Relaxed structures from a DFT study of CHCCHC adsorbed on Ru(10-15)

They can include metastable forms and reference structures, such as a clean host or a free molecule. Learned potentials proposed many of the starting structures, and made any amorphous part.

A slab (C4H2Ru80), relaxed in rev-vdW-DF2 with the first 40 atoms held:
86
Lattice="12.5651 0 0 -1.1695 10.7792 0 0 0 22.5" pbc="T T F"
Ru 6.883 0.747 6
Ru 6.591 3.442 6
Ru 6.299 6.136 6
Ru 6.006 8.831 6
Ru 0.308 0.034 6.134
Ru 0.016 2.728 6.134
Ru -0.276 5.423 6.134
Ru -0.569 8.118 6.134
Ru 4.544 1.856 6.804
Ru 4.252 4.551 6.804
Ru 3.96 7.246 6.804
Ru 3.667 9.941 6.804
Ru 10.535 1.143 6.937
Ru 10.242 3.838 6.937
Ru 9.95 6.533 6.937
Ru 9.657 9.227 6.937
Ru 2.498 0.271 7.607
Ru 2.205 2.966 7.607
Ru 1.913 5.661 7.607
Ru 1.621 8.355 7.607
Ru 8.196 2.252 7.741
Ru 7.903 4.947 7.741
Ru 7.611 7.642 7.741
Ru 7.318 10.337 7.741
Ru 0.159 1.381 8.411
Ru -0.134 4.075 8.411
Ru -0.426 6.77 8.411
Ru -0.718 9.465 8.411
Ru 6.149 0.667 8.544
Ru 5.857 3.362 8.544
Ru 5.564 6.057 8.544
Ru 5.272 8.752 8.544
Ru 10.385 2.49 9.214
Ru 10.092 5.185 9.214
Ru 9.8 7.88 9.214
Ru 9.508 10.574 9.214
Ru 3.81 1.777 9.348
Ru 3.518 4.471 9.348
Ru 3.225 7.166 9.348
Ru 2.933 9.861 9.348
Ru 8.349 0.911 10.013
Ru 8.06 3.601 10.022
Ru 7.759 6.294 10.013
Ru 7.462 8.986 10.009
Ru 1.765 0.187 10.118
Ru 1.476 2.89 10.123
Ru 1.179 5.575 10.114
Ru 0.893 8.272 10.111
Ru 5.988 2.019 10.794
Ru 5.692 4.715 10.797
Ru 5.422 7.406 10.796
Ru 5.11 10.086 10.795
Ru 11.971 1.295 10.945
Ru 11.389 6.69 10.938
Ru 11.102 9.388 10.942
Ru 11.676 3.984 10.952
Ru 3.914 0.434 11.649
Ru 3.622 3.12 11.642
Ru 9.336 5.113 11.749
Ru 3.335 5.823 11.652
Ru 9.044 7.798 11.736
Ru 3.045 8.506 11.653
Ru 8.775 10.475 11.717
Ru 9.621 2.427 11.802
Ru 1.581 1.536 12.318
Ru 1.296 4.241 12.341
Ru 0.988 6.921 12.327
Ru 0.737 9.591 12.327
Ru 7.604 0.747 12.5
Ru 7.316 3.619 12.508
Ru 6.962 6.202 12.484
Ru 6.659 8.89 12.473
Ru 11.91 2.623 13.139
Ru 11.613 5.358 13.088
Ru 11.311 8.044 13.08
Ru 11.012 10.77 13.115
Ru 4.969 4.683 13.232
Ru 4.732 7.334 13.229
Ru 4.404 9.979 13.235
Ru 5.298 1.947 13.259
C 9.537 1.562 13.698
C 7.158 2.225 13.946
C 10.8 1.1 14.178
C 8.306 1.539 14.46
H 10.889 0.923 15.268
H 8.258 0.96 15.393

A slab (C4H2Ru80), relaxed in rev-vdW-DF2 with the first 40 atoms held:
86
Lattice="12.5651 0 0 -1.1695 10.7792 0 0 0 22.5" pbc="T T F"
Ru 6.883 0.747 6
Ru 6.591 3.442 6
Ru 6.299 6.136 6
Ru 6.006 8.831 6
Ru 0.308 0.034 6.134
Ru 0.016 2.728 6.134
Ru -0.276 5.423 6.134
Ru -0.569 8.118 6.134
Ru 4.544 1.856 6.804
Ru 4.252 4.551 6.804
Ru 3.96 7.246 6.804
Ru 3.667 9.941 6.804
Ru 10.535 1.143 6.937
Ru 10.242 3.838 6.937
Ru 9.95 6.533 6.937
Ru 9.657 9.227 6.937
Ru 2.498 0.271 7.607
Ru 2.205 2.966 7.607
Ru 1.913 5.661 7.607
Ru 1.621 8.355 7.607
Ru 8.196 2.252 7.741
Ru 7.903 4.947 7.741
Ru 7.611 7.642 7.741
Ru 7.318 10.337 7.741
Ru 0.159 1.381 8.411
Ru -0.134 4.075 8.411
Ru -0.426 6.77 8.411
Ru -0.718 9.465 8.411
Ru 6.149 0.667 8.544
Ru 5.857 3.362 8.544
Ru 5.564 6.057 8.544
Ru 5.272 8.752 8.544
Ru 10.385 2.49 9.214
Ru 10.092 5.185 9.214
Ru 9.8 7.88 9.214
Ru 9.508 10.574 9.214
Ru 3.81 1.777 9.348
Ru 3.518 4.471 9.348
Ru 3.225 7.166 9.348
Ru 2.933 9.861 9.348
Ru 8.352 0.899 10.02
Ru 8.056 3.598 10.009
Ru 7.765 6.296 10.025
Ru 7.45 8.994 9.992
Ru 1.769 0.194 10.123
Ru 1.476 2.892 10.112
Ru 1.185 5.583 10.116
Ru 0.891 8.278 10.124
Ru 5.996 2.024 10.795
Ru 5.708 4.702 10.795
Ru 5.42 7.405 10.798
Ru 5.127 10.098 10.795
Ru 11.968 1.299 10.931
Ru 11.669 3.99 10.936
Ru 11.383 6.69 10.936
Ru 11.103 9.386 10.946
Ru 3.932 0.427 11.64
Ru 3.635 3.125 11.635
Ru 3.344 5.805 11.638
Ru 3.049 8.51 11.636
Ru 9.63 2.394 11.741
Ru 9.334 5.094 11.737
Ru 9.059 7.746 11.751
Ru 8.766 10.52 11.799
Ru 1.65 1.581 12.312
Ru 1.261 4.239 12.325
Ru 1.022 6.905 12.324
Ru 0.741 9.625 12.336
Ru 7.52 0.851 12.478
Ru 7.259 3.513 12.473
Ru 6.942 6.172 12.478
Ru 6.6 8.888 12.592
Ru 11.9 2.637 13.08
Ru 11.602 5.346 13.08
Ru 11.099 10.763 13.14
Ru 5.304 1.94 13.233
Ru 5.016 4.625 13.233
Ru 4.709 7.316 13.233
Ru 11.35 8.055 13.16
C 8.469 9.082 13.223
Ru 4.42 10.03 13.233
C 9.316 8.671 14.323
C 10.472 9.45 14.557
C -0.73 9.468 14.694
H 8.98 7.891 15.017
H -0.015 9.559 15.508

A slab (C4H2Ru80), relaxed in rev-vdW-DF2 with the first 40 atoms held:
86
Lattice="12.5651 0 0 -1.1695 10.7792 0 0 0 22.5" pbc="T T F"
Ru 6.883 0.747 6
Ru 6.591 3.442 6
Ru 6.299 6.136 6
Ru 6.006 8.831 6
Ru 0.308 0.034 6.134
Ru 0.016 2.728 6.134
Ru -0.276 5.423 6.134
Ru -0.569 8.118 6.134
Ru 4.544 1.856 6.804
Ru 4.252 4.551 6.804
Ru 3.96 7.246 6.804
Ru 3.667 9.941 6.804
Ru 10.535 1.143 6.937
Ru 10.242 3.838 6.937
Ru 9.95 6.533 6.937
Ru 9.657 9.227 6.937
Ru 2.498 0.271 7.607
Ru 2.205 2.966 7.607
Ru 1.913 5.661 7.607
Ru 1.621 8.355 7.607
Ru 8.196 2.252 7.741
Ru 7.903 4.947 7.741
Ru 7.611 7.642 7.741
Ru 7.318 10.337 7.741
Ru 0.159 1.381 8.411
Ru -0.134 4.075 8.411
Ru -0.426 6.77 8.411
Ru -0.718 9.465 8.411
Ru 6.149 0.667 8.544
Ru 5.857 3.362 8.544
Ru 5.564 6.057 8.544
Ru 5.272 8.752 8.544
Ru 10.385 2.49 9.214
Ru 10.092 5.185 9.214
Ru 9.8 7.88 9.214
Ru 9.508 10.574 9.214
Ru 3.81 1.777 9.348
Ru 3.518 4.471 9.348
Ru 3.225 7.166 9.348
Ru 2.933 9.861 9.348
Ru 8.339 0.904 10.004
Ru 8.054 3.602 10.009
Ru 7.756 6.278 10.004
Ru 7.45 8.992 9.996
Ru 1.771 0.192 10.122
Ru 1.475 2.885 10.115
Ru 1.188 5.574 10.119
Ru 0.888 8.27 10.124
Ru 6.009 2.024 10.805
Ru 5.707 4.702 10.789
Ru 5.417 7.401 10.8
Ru 5.092 10.111 10.788
Ru 11.979 1.286 10.947
Ru 11.677 3.992 10.942
Ru 11.398 6.69 10.943
Ru 11.114 9.383 10.918
Ru 3.025 8.527 11.624
Ru 3.924 0.421 11.673
Ru 9.628 2.398 11.739
Ru 3.637 3.129 11.663
Ru 9.347 5.095 11.738
Ru 3.344 5.828 11.656
Ru 9.086 7.774 11.685
Ru 8.774 10.497 11.734
Ru 1.594 1.546 12.33
Ru 1.276 4.224 12.334
Ru 1.023 6.906 12.328
Ru 0.682 9.615 12.342
Ru 7.531 0.84 12.468
Ru 7.275 3.529 12.472
Ru 6.715 8.972 12.514
Ru 7.024 6.234 12.578
Ru 11.905 2.643 13.084
Ru 11.611 5.355 13.088
Ru 11.241 8.054 13.099
Ru 10.929 10.679 13.109
Ru 5.321 1.943 13.231
Ru 5.009 4.608 13.223
Ru 4.424 10.042 13.236
Ru 4.739 7.323 13.26
C 9.357 9.087 13.34
C 7.366 7.706 14.086
C 8.216 8.837 14.245
C 6.317 6.923 14.554
H 8.053 9.497 15.109
H 6.312 6.382 15.508

A slab (C4H2Ru80), relaxed in rev-vdW-DF2 with the first 40 atoms held:
86
Lattice="12.5651 0 0 -1.1695 10.7792 0 0 0 22.5" pbc="T T F"
Ru 6.883 0.747 6
Ru 6.591 3.442 6
Ru 6.299 6.136 6
Ru 6.006 8.831 6
Ru 0.308 0.034 6.134
Ru 0.016 2.728 6.134
Ru -0.276 5.423 6.134
Ru -0.569 8.118 6.134
Ru 4.544 1.856 6.804
Ru 4.252 4.551 6.804
Ru 3.96 7.246 6.804
Ru 3.667 9.941 6.804
Ru 10.535 1.143 6.937
Ru 10.242 3.838 6.937
Ru 9.95 6.533 6.937
Ru 9.657 9.227 6.937
Ru 2.498 0.271 7.607
Ru 2.205 2.966 7.607
Ru 1.913 5.661 7.607
Ru 1.621 8.355 7.607
Ru 8.196 2.252 7.741
Ru 7.903 4.947 7.741
Ru 7.611 7.642 7.741
Ru 7.318 10.337 7.741
Ru 0.159 1.381 8.411
Ru -0.134 4.075 8.411
Ru -0.426 6.77 8.411
Ru -0.718 9.465 8.411
Ru 6.149 0.667 8.544
Ru 5.857 3.362 8.544
Ru 5.564 6.057 8.544
Ru 5.272 8.752 8.544
Ru 10.385 2.49 9.214
Ru 10.092 5.185 9.214
Ru 9.8 7.88 9.214
Ru 9.508 10.574 9.214
Ru 3.81 1.777 9.348
Ru 3.518 4.471 9.348
Ru 3.225 7.166 9.348
Ru 2.933 9.861 9.348
Ru 8.345 0.901 9.995
Ru 8.059 3.601 10.001
Ru 7.762 6.294 9.995
Ru 7.468 8.986 10.007
Ru 1.75 0.192 10.094
Ru 1.481 2.884 10.116
Ru 1.189 5.58 10.117
Ru 0.904 8.267 10.114
Ru 5.996 2.012 10.805
Ru 5.708 4.716 10.796
Ru 5.409 7.399 10.805
Ru 5.109 10.099 10.813
Ru 11.974 1.301 10.925
Ru 11.674 3.989 10.931
Ru 11.383 6.68 10.924
Ru 11.08 9.383 10.925
Ru 3.969 0.442 11.647
Ru 3.649 3.137 11.636
Ru 9.634 2.414 11.735
Ru 9.341 5.099 11.735
Ru 3.341 5.811 11.67
Ru 9.03 7.784 11.75
Ru 3.05 8.528 11.76
Ru 8.726 10.486 11.753
Ru 1.289 4.228 12.33
Ru 0.961 6.878 12.326
Ru 1.529 1.588 12.423
Ru 0.639 9.551 12.351
Ru 7.601 0.863 12.46
Ru 7.263 3.51 12.467
Ru 7.011 6.205 12.464
Ru 6.72 8.898 12.463
Ru 11.883 2.654 13.077
Ru 11.588 5.34 13.077
Ru 11.236 8.012 13.074
Ru 10.866 10.73 13.078
Ru 5.049 4.63 13.23
C 2.787 0.351 13.317
Ru 5.367 1.952 13.252
Ru 4.747 7.208 13.308
Ru 4.576 10.044 13.309
C 2.808 9.114 13.889
C 1.719 10.012 14.217
C 3.765 8.382 14.59
H 1.201 9.97 15.183
H 3.895 8.361 15.681

A slab (C4H2Ru80), relaxed in rev-vdW-DF2 with the first 40 atoms held:
86
Lattice="12.5651 0 0 -1.1695 10.7792 0 0 0 22.5" pbc="T T F"
Ru 6.883 0.747 6
Ru 6.591 3.442 6
Ru 6.299 6.136 6
Ru 6.006 8.831 6
Ru 0.308 0.034 6.134
Ru 0.016 2.728 6.134
Ru -0.276 5.423 6.134
Ru -0.569 8.118 6.134
Ru 4.544 1.856 6.804
Ru 4.252 4.551 6.804
Ru 3.96 7.246 6.804
Ru 3.667 9.941 6.804
Ru 10.535 1.143 6.937
Ru 10.242 3.838 6.937
Ru 9.95 6.533 6.937
Ru 9.657 9.227 6.937
Ru 2.498 0.271 7.607
Ru 2.205 2.966 7.607
Ru 1.913 5.661 7.607
Ru 1.621 8.355 7.607
Ru 8.196 2.252 7.741
Ru 7.903 4.947 7.741
Ru 7.611 7.642 7.741
Ru 7.318 10.337 7.741
Ru 0.159 1.381 8.411
Ru -0.134 4.075 8.411
Ru -0.426 6.77 8.411
Ru -0.718 9.465 8.411
Ru 6.149 0.667 8.544
Ru 5.857 3.362 8.544
Ru 5.564 6.057 8.544
Ru 5.272 8.752 8.544
Ru 10.385 2.49 9.214
Ru 10.092 5.185 9.214
Ru 9.8 7.88 9.214
Ru 9.508 10.574 9.214
Ru 3.81 1.777 9.348
Ru 3.518 4.471 9.348
Ru 3.225 7.166 9.348
Ru 2.933 9.861 9.348
Ru 8.342 0.896 10.009
Ru 8.05 3.586 10.008
Ru 7.745 6.308 10.008
Ru 7.474 8.976 10.018
Ru 1.77 0.2 10.105
Ru 1.474 2.89 10.12
Ru 1.183 5.583 10.123
Ru 0.893 8.28 10.12
Ru 6.002 2.006 10.799
Ru 5.707 4.702 10.791
Ru 5.405 7.422 10.774
Ru 5.131 10.098 10.798
Ru 11.965 1.297 10.937
Ru 11.387 6.683 10.932
Ru 11.111 9.38 10.941
Ru 11.668 4.005 10.952
Ru 3.942 0.432 11.64
Ru 3.627 3.113 11.643
Ru 3.333 5.805 11.648
Ru 9.641 2.377 11.722
Ru 9.328 5.072 11.712
Ru 3.049 8.501 11.652
Ru 8.752 10.485 11.742
Ru 9.079 7.786 11.849
Ru 1.556 1.532 12.328
Ru 1.286 4.223 12.331
Ru 0.995 6.924 12.332
Ru 0.783 9.677 12.315
Ru 7.552 0.817 12.471
Ru 7.288 3.466 12.549
Ru 6.663 8.89 12.474
Ru 6.925 6.21 12.552
Ru 11.899 2.644 13.092
Ru 11.544 5.34 13.128
Ru 11.38 8.088 13.114
Ru 11.033 10.734 13.085
Ru 5.29 1.898 13.235
Ru 4.998 4.608 13.242
Ru 4.693 7.34 13.227
Ru 4.444 10.014 13.229
C 9.921 6.861 13.529
C 8.274 5.149 13.737
C 7.016 4.77 14.233
C 9.523 5.699 14.255
H 6.801 4.752 15.312
H 9.859 5.48 15.28
